Relaxed point defects in Mg2Cd2TeSe3 (C2)

Each is one defect in a periodic cell, named by the atoms that it adds and removes. Nearby atoms may have rearranged, and its site needn't be the most stable one. Unless it was free, the lattice is the bulk crystal's, which may come from another functional.

One interstitial Cu atom (Cd12CuMg12Se18Te6), relaxed in r2SCAN+rVV10 with the lattice free:
49
Lattice="4.1084 9.2557 5.5257 -4.1206 9.2428 -5.495 2.7647 0.035 22.0049" pbc="T T T"
Mg -3.412 9.177 -3.308
Se -2.729 7.62 -1.396
Te -0.01 4.61 0.03
Te -0.018 10.805 0.015
Te -0.022 16.935 0.02
Cd -2.13 9.122 0.73
Cu 0.592 3.008 2.169
Mg 0.717 6.243 2.185
Mg 0.697 12.35 2.201
Se -1.382 7.58 2.757
Se -1.384 13.733 2.773
Se 1.384 4.559 4.031
Se 1.374 10.704 4.067
Cd -0.676 9.137 4.79
Cd 1.894 12.188 6.187
Cd 1.939 6.065 6.28
Se -0.067 7.692 6.95
Se -0.043 13.813 6.96
Se 2.757 10.672 8.248
Mg 0.652 3.113 8.832
Mg 0.602 9.3 8.832
Mg 0.65 15.437 8.836
Se -1.355 10.767 9.594
Cd 3.468 6.024 10.3
Cd 3.462 12.195 10.375
Te 1.326 1.563 11.023
Te 1.38 7.756 10.991
Te 1.369 13.907 11.033
Cd -0.735 6.073 11.722
Cd -0.752 12.224 11.744
Se 4.084 10.729 12.482
Mg 2.081 3.116 13.187
Mg 2.087 9.266 13.203
Mg 2.074 15.465 13.22
Se 0.003 10.664 13.758
Se 2.769 7.633 15.068
Se 2.784 13.85 15.098
Cd 0.787 12.231 15.725
Cd 0.762 6.034 15.797
Cd 3.317 9.099 17.235
Se 1.353 4.58 17.959
Se 1.261 10.812 17.971
Se 4.104 7.592 19.295
Se 4.125 13.783 19.269
Mg 2.011 6.225 19.814
Mg 2.066 12.399 19.85
Cd 4.866 9.158 21.301
Se 5.48 7.693 23.447
Mg 6.148 9.294 25.353

One interstitial Li atom (Cd16LiMg16Se24Te8), relaxed in r2SCAN+rVV10 with the lattice free:
65
Lattice="-5.4589 0.0049 10.999 19.1649 0.0009 -10.9493 13.6526 12.2903 -27.4895" pbc="T T T"
Cd 25.489 12.15 -33.616
Se 25.996 10.664 -31.494
Cd 22.657 12.155 -28.171
Te 27.359 10.743 -27.452
Cd 18.442 12.138 -26.897
Cd 25.228 9.073 -26.724
Se 23.219 10.693 -26.012
Mg 21.231 9.25 -25.255
Se 19.094 10.659 -24.704
Mg 17.063 9.101 -24.179
Li 17.183 12.21 -24.043
Se 21.93 7.625 -23.388
Se 15.143 10.728 -23.44
Te 17.812 7.68 -21.953
Te 10.963 10.775 -22.015
Cd 22.563 9.078 -21.239
Cd 15.642 12.172 -21.178
Mg 18.525 9.232 -19.768
Se 16.44 10.618 -19.202
Mg 14.355 9.218 -18.667
Mg 21.189 6.164 -18.639
Se 12.332 10.653 -17.969
Se 19.198 7.616 -17.883
Cd 17.18 6.032 -17.159
Cd 10.314 9.062 -17.216
Te 15.056 7.718 -16.446
Cd 12.959 5.999 -15.763
Cd 19.804 2.941 -15.71
Se 10.909 7.57 -15.082
Se 17.787 4.555 -15.018
Mg 8.917 6.136 -14.302
Se 13.707 4.47 -13.726
Se 6.856 7.556 -13.74
Mg 18.473 6.175 -13.128
Se 9.627 4.539 -12.403
Cd 14.469 6.004 -11.69
Cd 7.608 9.072 -11.699
Cd 17.057 2.952 -10.25
Cd 10.229 6.002 -10.255
Se 8.218 7.614 -9.556
Se 15.049 4.552 -9.531
Mg 13.057 3.108 -8.776
Mg 6.21 6.174 -8.815
Se 4.116 7.538 -8.255
Se 17.795 1.428 -8.202
Se 10.98 4.496 -8.201
Mg 15.726 0.022 -7.652
Mg 8.877 3.17 -7.653
Se 13.761 1.5 -6.889
Se 6.873 4.562 -6.916
Cd 4.859 2.948 -6.218
Te 9.623 1.553 -5.465
Te 2.742 4.624 -5.5
Se 5.453 1.495 -4.053
Mg 10.352 3.121 -3.248
Se 1.391 1.393 -2.732
Mg 6.158 3.101 -2.164
Mg 13.007 0.019 -2.134
Se 11.015 1.473 -1.397
Cd 2.149 2.946 -0.722
Te 6.894 1.569 0.025
Te 0.032 4.619 0.008
Se 2.75 1.44 1.506
Mg 0.653 0.018 2.142
Mg -1.991 0.023 7.667

One interstitial B atom (BCd16Mg16Se24Te8, net moment 1 μB), relaxed in r2SCAN+rVV10 with the lattice free:
65
Lattice="-5.5208 -0.0212 11.0906 19.1975 0.0095 -11.1324 -13.8124 12.2191 27.6979" pbc="T T T"
Se 10.972 1.41 -1.44
Te 6.788 1.541 0.004
Cd 11.54 2.883 0.708
Se 2.675 1.305 1.622
Mg 7.546 3.052 2.224
Se 12.276 1.339 2.742
Mg 3.389 3.003 3.418
Se 8.221 1.426 4.12
Te 10.882 4.548 5.363
Te 4.099 1.456 5.595
Cd 8.86 2.855 6.306
Se -0.02 1.304 6.852
Se 6.865 4.486 6.983
Mg 4.912 3.014 7.731
Mg -2.07 0.015 7.751
Se 2.852 4.422 8.227
Se 9.51 7.498 8.277
Se -4.114 1.398 8.434
Mg 0.959 2.782 8.661
Se -0.796 4.687 8.743
Mg 7.448 6.08 8.905
Se 5.422 7.52 9.627
Cd 3.347 5.959 10.337
B -1.679 4.358 10.366
Cd -3.347 2.841 10.618
Te -5.545 4.544 11.131
Cd 6.014 9.005 11.757
Cd -1.009 5.84 11.985
Se 3.982 4.461 12.454
Mg -4.864 6.098 13.312
Se 6.734 7.486 13.807
Se -0.042 4.37 13.988
Mg 4.635 6.102 14.313
Se -4.133 4.472 15.186
Se 2.684 7.554 15.161
Cd -6.144 2.879 15.887
Cd 0.708 5.949 15.956
Te -1.418 7.631 16.625
Te 5.364 10.676 16.58
Cd -3.533 5.941 17.322
Cd 3.233 9.025 17.32
Se -5.492 7.678 17.903
Se 1.227 10.619 18.047
Mg -7.63 6.394 18.4
Mg -0.735 9.137 18.835
Se -2.821 10.504 19.417
Mg -4.893 9.086 19.984
Mg 1.907 12.213 19.956
Cd -2.074 12.05 21.437
Cd -8.957 8.976 21.502
Te 2.606 10.668 22.142
Te -4.35 7.503 22.201
Se -1.517 10.575 23.593
Se -8.424 7.589 23.706
Mg -3.521 9.104 24.316
Se -5.574 10.515 24.948
Mg -0.826 12.207 25.48
Mg -7.67 9.182 25.559
Se -9.639 10.682 26.257
Cd -11.674 9.11 26.869
Cd -4.886 12.07 26.988
Cd -9.104 12.03 28.489
Mg -13.165 12.12 29.967
Se -12.444 10.473 31.804
Cd -11.794 11.92 33.92

One interstitial S atom (Cd16Mg16SSe24Te8), relaxed in r2SCAN+rVV10 with the lattice free:
65
Lattice="-5.5006 -0.0229 11.1002 19.159 0.0035 -11.1253 -13.7687 12.1921 27.7163" pbc="T T T"
Se 15.003 1.365 -2.985
Mg 12.953 0.016 -2.212
Se 10.981 1.463 -1.423
Te 6.814 1.54 -0.077
Te 13.581 4.663 -0.089
Cd 11.586 2.87 0.761
S 3.17 0.698 2.112
Mg 7.512 3.041 2.143
Mg 0.773 -0.006 2.27
Mg 3.321 2.983 3.335
Se 8.156 1.402 4.014
Te 10.896 4.583 5.494
Te 4.086 1.553 5.63
Cd 8.747 2.908 6.103
Se 6.773 4.507 6.921
Se -0.042 1.438 6.952
Mg -2.023 -0.006 7.693
Mg 4.814 3.071 7.797
Se 9.519 7.501 8.238
Se 2.723 4.453 8.323
Mg 0.639 3.055 8.815
Mg 7.421 6.148 8.79
Se -1.276 4.643 9.51
Se 5.444 7.538 9.64
Cd -3.431 3.221 9.799
Cd 3.431 5.948 10.39
Cd -0.792 5.924 11.823
Cd 6.018 8.991 11.808
Se -3.634 2.325 12.281
Se 4.029 4.454 12.519
Mg -4.797 6.043 13.327
Se -0.091 4.358 13.836
Se -6.887 1.317 13.919
Mg 4.677 6.086 14.403
Se 2.693 7.539 15.173
Se -4.117 4.502 15.284
Cd -6.145 2.898 15.91
Cd 0.659 5.925 15.851
Te -1.415 7.635 16.607
Cd 3.322 9.04 17.3
Cd -3.523 5.978 17.402
Se -5.52 7.631 18.037
Se 1.277 10.602 18.016
Mg -7.522 6.205 18.733
Mg -0.659 9.105 18.826
Se -2.736 10.436 19.449
Mg -4.906 9.171 20.006
Mg 1.912 12.178 19.95
Cd -8.944 8.931 21.488
Cd -2.124 12.057 21.463
Te 2.617 10.628 22.135
Te -4.191 7.599 22.187
Se -8.326 7.466 23.623
Se -1.487 10.585 23.615
Mg -3.472 9.131 24.376
Se -5.555 10.512 24.941
Se -12.385 7.44 24.953
Mg -7.621 9.098 25.478
Se -9.628 10.556 26.182
Cd -11.66 9.002 26.963
Cd -4.814 12.055 26.965
Te -13.715 10.727 27.73
Cd -8.81 11.797 28.348
Se -12.448 10.506 31.903
Cd -11.777 12.016 33.988

One interstitial O atom (Cd16Mg16OSe24Te8), relaxed in r2SCAN+rVV10 with the lattice free:
65
Lattice="-5.51 -0.0129 10.9101 19.1937 0.0087 -10.9353 -13.7788 12.3163 27.2586" pbc="T T T"
Mg 15.875 0.17 -7.3
Se 15.025 1.412 -2.737
Mg 12.955 0.036 -2.165
Se 10.964 1.489 -1.442
Te 6.837 1.542 -0.038
Cd 11.569 2.961 0.688
Se 2.745 1.455 1.382
Mg 0.746 0.019 2.136
Mg 7.567 3.069 2.14
Mg 3.403 3.098 3.255
Se 8.203 1.474 4.04
Te 4.106 1.544 5.427
Cd 8.748 2.949 6.182
Se 0 1.487 6.837
Se 6.762 4.591 6.837
Mg -2.143 0.131 7.275
Mg 4.801 3.109 7.594
Se 2.706 4.48 8.135
Mg 0.632 3.098 8.719
Mg 7.473 6.175 8.72
Se -1.358 4.551 9.461
Se 5.452 7.608 9.471
Cd -3.373 2.951 10.185
Cd 3.442 5.994 10.162
Te -5.499 4.619 10.899
Cd -0.697 5.974 11.605
Cd 5.801 8.959 11.775
Se 4.033 4.535 12.31
Mg -4.782 6.174 13.051
Se -6.813 1.413 13.611
Se -0.004 4.455 13.64
Mg 4.66 6.119 14.245
Se -4.065 4.577 14.929
Se 2.724 7.663 14.97
Cd -6.059 2.957 15.612
Cd 0.676 6.079 15.614
Te -8.258 4.522 16.367
Te -1.401 7.789 16.36
Cd -3.491 6.077 17.061
Cd 3.264 9.18 17.131
Se -5.545 7.649 17.73
Se 1.349 10.864 17.884
Mg -7.516 6.142 18.458
Mg -0.625 9.334 18.535
Se -2.796 10.656 18.954
Se -9.604 7.5 19.052
Mg -4.837 9.26 19.606
Cd -2.088 12.187 20.987
Cd -8.601 8.936 21.065
Te 2.548 10.084 21.456
Te -4.149 7.706 21.791
Se -1.536 10.744 23.195
Se -8.222 7.542 23.267
Mg -3.491 9.249 23.991
Se -12.423 7.444 24.62
Se -5.553 10.646 24.56
Mg -7.665 9.29 25.075
Se -9.724 10.765 25.575
Cd -11.636 9.14 26.502
Cd -4.794 12.181 26.6
Te -13.775 10.765 27.254
Cd -9.078 12.151 27.783
Se -12.328 10.719 31.294
O -16.486 12.045 32.729
Cd -11.764 12.196 33.463
